Relaxed crystal structures

NbSeO4F (Pmm2), relaxed in r2SCAN+rVV10:
{"group": "Pmm2", "cell": {"a": 3.922, "b": 6.632, "c": 3.929}, "sites": [["Nb", "1a", 0, 0, 0], ["Se", "1b", 0, 0.5, 0.3004], ["O", "1a", 0, 0, 0.5391], ["O", "1c", 0.5, 0, 0.0443], ["O", "2g", 0, 0.3124, 0.0215], ["F", "1d", 0.5, 0.5, 0.3714]]}

NbSeO4F (P21/c), relaxed in r2SCAN+rVV10:
{"group": "P2_1/c", "cell": {"a": 6.46, "b": 7.533, "c": 9.951, "beta": 126.18}, "sites": [["Nb", "4e", 0.0021, 0.8938, 0.2572], ["Se", "4e", 0.3985, 0.1262, 0.1877], ["O", "4e", 0.9466, 0.1239, 0.2743], ["O", "4e", 0.2338, 0.9483, 0.1895], ["O", "4e", 0.2257, 0.3022, 0.1848], ["O", "4e", 0.2898, 0.1227, 0.9866], ["F", "4e", 0.3038, 0.8622, 0.4784]]}

NbSeO4F (P21/c), relaxed in r2SCAN+rVV10:
{"group": "P2_1/c", "cell": {"a": 5.475, "b": 5.31, "c": 13.983, "beta": 96.06}, "sites": [["Nb", "4e", 0.8787, 0.3681, 0.165], ["Se", "4e", 0.3667, 0.771, 0.1348], ["O", "4e", 0.9438, 0.6027, 0.2749], ["O", "4e", 0.1483, 0.5308, 0.1089], ["O", "4e", 0.3981, 0.7477, 0.2576], ["O", "4e", 0.6198, 0.6232, 0.1072], ["F", "4e", 0.7608, 0.1647, 0.0568]]}

NbSeO4F (P21/c), relaxed in r2SCAN+rVV10:
{"group": "P2_1/c", "cell": {"a": 7.091, "b": 5.405, "c": 10.718, "beta": 103.51}, "sites": [["Nb", "4e", 0.15, 0.7812, 0.196], ["Se", "4e", 0.2838, 0.2673, 0.0301], ["O", "4e", 0.0201, 0.0516, 0.2398], ["O", "4e", 0.3192, 0.9969, 0.1155], ["O", "4e", 0.2955, 0.4777, 0.148], ["O", "4e", 0.0369, 0.2523, 0.9741], ["F", "4e", 0.3268, 0.7716, 0.3618]]}

NbSeO4F (P212121), relaxed in r2SCAN+rVV10:
{"group": "P2_12_12_1", "cell": {"a": 8.437, "b": 5.291, "c": 8.84}, "sites": [["Nb", "4a", 0.1513, 0.2641, 0.2812], ["Se", "4a", 0.4047, 0.749, 0.3981], ["O", "4a", 0.0281, 0.5623, 0.2746], ["O", "4a", 0.3516, 0.4738, 0.3127], ["O", "4a", 0.2925, 0.9579, 0.2996], ["O", "4a", 0.2929, 0.7228, 0.5592], ["F", "4a", 0.1071, 0.2275, 0.4908]]}

NbSeO4F (P21/c), relaxed in r2SCAN+rVV10:
{"group": "P2_1/c", "cell": {"a": 5.98, "b": 9.441, "c": 7.4, "beta": 109.03}, "sites": [["Nb", "4e", 0.0763, 0.742, 0.8995], ["Se", "4e", 0.3977, 0.9984, 0.2107], ["O", "4e", 0.096, 0.6878, 0.1394], ["O", "4e", 0.3414, 0.8861, 0.0209], ["O", "4e", 0.3148, 0.9003, 0.3746], ["O", "4e", 0.1574, 0.1064, 0.1256], ["F", "4e", 0.8248, 0.6192, 0.7657]]}

NbSeO4F (P1), relaxed in r2SCAN+rVV10:
{"group": "P1", "cell": {"a": 5.573, "b": 7.527, "c": 5.364, "alpha": 110.42, "beta": 72.68, "gamma": 109.01}, "sites": [["Nb", "1a", 0, 0.022, 0.008], ["Nb", "1a", 0.0104, 0.5192, 0.9855], ["Se", "1a", 0.4072, 0.2196, 0.4842], ["Se", "1a", 0.6025, 0.7781, 0.5099], ["O", "1a", 0.2937, 0.0947, 0.1949], ["O", "1a", 0.7147, 0.8934, 0.8002], ["O", "1a", 0.2528, 0.0475, 0.6625], ["O", "1a", 0.754, 0.9525, 0.3375], ["O", "1a", 0.2207, 0.3848, 0.6327], ["O", "1a", 0.792, 0.6131, 0.353], ["O", "1a", 0.9538, 0.2633, 0.1027], ["O", "1a", 0.0562, 0.737, 0.8923], ["F", "1a", 0.3151, 0.6068, 0.1354], ["F", "1a", 0.6987, 0.3728, 0.8529]]}

NbSeO4F (P31), relaxed in r2SCAN+rVV10:
{"group": "P3_1", "cell": {"a": 7.123, "c": 7.11}, "sites": [["Nb", "3a", 0.8956, 0.7338, 0], ["Se", "3a", 0.4453, 0.9917, 0.9796], ["O", "3a", 0.0181, 0.9002, 0.2076], ["O", "3a", 0.1908, 0.8341, 0.8865], ["O", "3a", 0.4172, 0.1941, 0.0724], ["O", "3a", 0.5827, 0.1132, 0.7762], ["F", "3a", 0.6011, 0.6373, 0.0585]]}

NbSeO4F (P21/m), relaxed in r2SCAN+rVV10:
{"group": "P2_1/m", "cell": {"a": 3.933, "b": 6.548, "c": 8.161, "beta": 105.01}, "sites": [["Nb", "2e", 0.1928, 0.25, 0.274], ["Se", "2e", 0.291, 0.75, 0.1702], ["O", "2e", 0.6418, 0.25, 0.2641], ["O", "4f", 0.1313, 0.5545, 0.2657], ["O", "2e", 0.0266, 0.25, 0.0163], ["F", "2e", 0.2609, 0.25, 0.5114]]}

NbSeO4F (P1), relaxed in r2SCAN+rVV10:
{"group": "P1", "cell": {"a": 3.934, "b": 5.14, "c": 5.418, "alpha": 75.87, "beta": 75.46, "gamma": 74.17}, "sites": [["Nb", "1a", 0.05, 0, 0], ["Se", "1a", 0.2694, 0.5399, 0.5383], ["O", "1a", 0.5043, -0.0071, 0.0091], ["O", "1a", 0.0373, 0.2851, 0.6658], ["O", "1a", 0.9718, 0.7495, 0.3506], ["O", "1a", 0.1648, 0.7067, 0.7926], ["F", "1a", 0.8145, 0.3049, 0.1665]]}

NbSeO4F (R3), relaxed in r2SCAN+rVV10:
{"group": "R3", "cell": {"a": 8.784, "c": 16.969}, "sites": [["Nb", "9b", 0.2446, 0.0119, 0], ["Se", "3a", 0, 0, 0.1601], ["Se", "3a", 0, 0, 0.754], ["Se", "3a", 0, 0, 0.3985], ["O", "9b", 0.1737, 0.0029, 0.1146], ["O", "9b", 0.169, 0.1807, 0.981], ["O", "9b", 0.479, 0.1987, 0.0393], ["O", "9b", 0.323, 0.8321, 0.0187], ["F", "9b", 0.3294, 0.0471, 0.8957]]}

NbSeO4F (P21/c), relaxed in r2SCAN+rVV10:
{"group": "P2_1/c", "cell": {"a": 6.082, "b": 7.698, "c": 9.356, "beta": 111.14}, "sites": [["Nb", "4e", 0.0429, 0.8739, 0.2848], ["Se", "4e", 0.367, 0.1203, 0.114], ["F", "4e", 0.9511, 0.1269, 0.2978], ["O", "4e", 0.1969, 0.9533, 0.1443], ["O", "4e", 0.1891, 0.2896, 0.1302], ["O", "4e", 0.2924, 0.1101, 0.9259], ["O", "4e", 0.2893, 0.8618, 0.4471]]}

NbSeO4F (C2/c), relaxed in r2SCAN+rVV10:
{"group": "C2/c", "cell": {"a": 16.574, "b": 8.258, "c": 5.633, "beta": 100.73}, "sites": [["Nb", "8f", 0.0781, 0.2393, 0.0422], ["Se", "8f", 0.1882, 0.1078, 0.6084], ["O", "4e", 0, 0.2476, 0.25], ["O", "4e", 0, 0.7508, 0.25], ["O", "8f", 0.0957, 0.0031, 0.0515], ["O", "8f", 0.169, 0.2336, 0.8258], ["O", "8f", 0.1714, 0.228, 0.3593], ["F", "8f", 0.1091, 0.4571, 0.0648]]}

NbSeO4F (P212121), relaxed in r2SCAN+rVV10:
{"group": "P2_12_12_1", "cell": {"a": 5.473, "b": 5.323, "c": 14.06}, "sites": [["Nb", "4a", 0.9021, 0.6279, 0.1658], ["Se", "4a", 0.3977, 0.031, 0.1364], ["O", "4a", 0.9388, 0.8624, 0.2748], ["O", "4a", 0.1884, 0.7904, 0.1118], ["O", "4a", 0.3968, 1.0107, 0.258], ["O", "4a", 0.659, 0.8849, 0.1091], ["F", "4a", 0.8245, 0.4306, 0.0563]]}

NbSeO4F (Pca21), relaxed in r2SCAN+rVV10:
{"group": "Pca2_1", "cell": {"a": 9.379, "b": 3.944, "c": 10.494}, "sites": [["Nb", "4a", 0.067, 0.2423, 0], ["Se", "4a", 0.2028, 0.5785, 0.2828], ["O", "4a", 0.0352, 0.6803, 0.3311], ["O", "4a", 0.0783, 0.7895, 0.9996], ["O", "4a", 0.16, 0.2844, 0.1683], ["O", "4a", 0.2478, 0.2859, 0.8949], ["F", "4a", 0.1154, 0.7128, 0.576]]}
